Relaxed crystal structures

ScH2Cl (P-3m1), relaxed in r2SCAN:
{"group": "P-3m1", "cell": {"a": 3.421, "c": 9.771}, "sites": [["Sc", "2d", "1/3", "2/3", 0.1532], ["Cl", "2d", "2/3", "1/3", 0.3279], ["H", "2d", "2/3", "1/3", 0.0558], ["H", "2c", 0, 0, 0.1311]]}

ScH2I (P-3m1), relaxed in r2SCAN:
{"group": "P-3m1", "cell": {"a": 3.65, "c": 10.912}, "sites": [["Sc", "2d", "1/3", "2/3", 0.1331], ["I", "2d", "2/3", "1/3", 0.3228], ["H", "2d", "2/3", "1/3", 0.0531], ["H", "2c", 0, 0, 0.1223]]}

ScH2Br (P21/m), relaxed in r2SCAN:
{"group": "P2_1/m", "cell": {"a": 4.896, "b": 3.365, "c": 8.99, "beta": 112.58}, "sites": [["Sc", "2e", 0.8186, 0.25, 0.1003], ["Br", "2e", 0.1376, 0.75, 0.3276], ["H", "2e", 0.8488, 0.75, 0.973], ["H", "2e", 0.5572, 0.75, 0.0919]]}

ScH2I (Pcca), relaxed in r2SCAN:
{"group": "Pcca", "cell": {"a": 5.783, "b": 8.078, "c": 6.748}, "sites": [["Sc", "4d", 0.25, 0, 0.3695], ["I", "4c", 0, 0.2994, 0.25], ["H", "8f", 0.912, 0.9335, 0.381]]}

ScH2I (P21/c), relaxed in r2SCAN:
{"group": "P2_1/c", "cell": {"a": 8.27, "b": 5.569, "c": 6.696, "beta": 97.08}, "sites": [["Sc", "4e", 0.0441, 0.7382, 0.8791], ["I", "4e", 0.2974, 0.0111, 0.7176], ["H", "4e", 0.9559, 0.8828, 0.6163], ["H", "4e", 0.9137, 0.0484, 0.8719]]}

CsScTe2 (I4/mcm), relaxed in r2SCAN:
{"group": "I4/mcm", "cell": {"a": 9.334, "c": 7.579}, "sites": [["Cs", "4a", 0, 0, 0.25], ["Sc", "4b", 0, 0.5, 0.25], ["Te", "8h", 0.1576, 0.6576, 0]]}

CsScTe2 (C2/c), relaxed in r2SCAN:
{"group": "C2/c", "cell": {"a": 12.65, "b": 12.65, "c": 18.164, "beta": 100.08}, "sites": [["Cs", "8f", 0.4644, 0.1874, 0.1117], ["Cs", "8f", 0.2155, 0.0612, 0.6116], ["Sc", "8f", 0.3988, 0.1891, 0.8388], ["Sc", "8f", 0.1455, 0.0643, 0.3393], ["Te", "4e", 0, 0.9329, 0.25], ["Te", "4e", 0, 0.4425, 0.25], ["Te", "8f", 0.205, 0.4371, 0.0697], ["Te", "8f", 0.2549, 0.188, 0.2506], ["Te", "8f", 0.4546, 0.3127, 0.5658]]}

CsScTe2 (C2/c), relaxed in r2SCAN:
{"group": "C2/c", "cell": {"a": 8.62, "b": 13.529, "c": 7.009, "beta": 114.82}, "sites": [["Cs", "4e", 0, 0.3577, 0.25], ["Sc", "4e", 0, 0.9928, 0.25], ["Te", "8f", 0.2024, 0.1087, 0.1162]]}

CsScTe2 (I-42d), relaxed in r2SCAN:
{"group": "I-42d", "cell": {"a": 8.476, "c": 10.254}, "sites": [["Sc", "4a", 0, 0, 0], ["Cs", "4b", 0, 0, 0.5], ["Te", "8d", 0.1491, 0.25, 0.125]]}

FrScTe2 (C2/c), relaxed in r2SCAN:
{"group": "C2/c", "cell": {"a": 12.701, "b": 12.701, "c": 18.48, "beta": 99.92}, "sites": [["Fr", "8f", 0.4641, 0.1872, 0.1101], ["Fr", "8f", 0.2152, 0.0613, 0.6096], ["Sc", "8f", 0.3984, 0.1893, 0.837], ["Sc", "8f", 0.145, 0.0643, 0.3374], ["Te", "4e", 0, 0.9336, 0.25], ["Te", "4e", 0, 0.4416, 0.25], ["Te", "8f", 0.206, 0.4371, 0.0736], ["Te", "8f", 0.2542, 0.1878, 0.2506], ["Te", "8f", 0.4555, 0.3126, 0.5695]]}

ScH2Br (P21/c), relaxed in r2SCAN:
{"group": "P2_1/c", "cell": {"a": 7.29, "b": 5.515, "c": 6.635, "beta": 97.06}, "sites": [["Sc", "4e", 0.0489, 0.7369, 0.8763], ["Br", "4e", 0.3036, 0.0042, 0.7234], ["H", "4e", 0.9412, 0.8773, 0.6141], ["H", "4e", 0.899, 0.0457, 0.8737]]}

ScH2I (P21/m), relaxed in r2SCAN:
{"group": "P2_1/m", "cell": {"a": 4.938, "b": 3.531, "c": 9.626, "beta": 109.99}, "sites": [["Sc", "2e", 0.8062, 0.25, 0.0863], ["I", "2e", 0.1323, 0.75, 0.3185], ["H", "2e", 0.8558, 0.75, 0.9772], ["H", "2e", 0.5589, 0.75, 0.0832]]}

ScH2Br (Pca21), relaxed in r2SCAN:
{"group": "Pca2_1", "cell": {"a": 6.611, "b": 6.647, "c": 5.822}, "sites": [["Sc", "4a", 0.1251, 0.0166, 0.25], ["Br", "4a", 0.088, 0.3092, 0.9187], ["H", "4a", 0.1332, 0.8737, 0.9126], ["H", "4a", 0.876, 0.98, 0.0802]]}

ScH2Br (R-3m), relaxed in r2SCAN:
{"group": "R-3m", "cell": {"a": 3.502, "c": 30.787}, "sites": [["Sc", "6c", 0, 0, 0.1186], ["H", "6c", 0, 0, 0.1849], ["H", "6c", 0, 0, 0.4577], ["Br", "6c", 0, 0, 0.2753]]}

ScH2Br (P-6m2), relaxed in r2SCAN:
{"group": "P-6m2", "cell": {"a": 3.501, "c": 20.518}, "sites": [["Sc", "1a", 0, 0, 0], ["Sc", "2h", "1/3", "2/3", 0.1453], ["Sc", "1b", 0, 0, 0.5], ["H", "1e", "2/3", "1/3", 0], ["H", "2i", "2/3", "1/3", 0.135], ["H", "2g", 0, 0, 0.1009], ["H", "2h", "1/3", "2/3", 0.0465], ["H", "1f", "2/3", "1/3", 0.5], ["Br", "2g", 0, 0, 0.2362], ["Br", "2h", "1/3", "2/3", 0.4091]]}
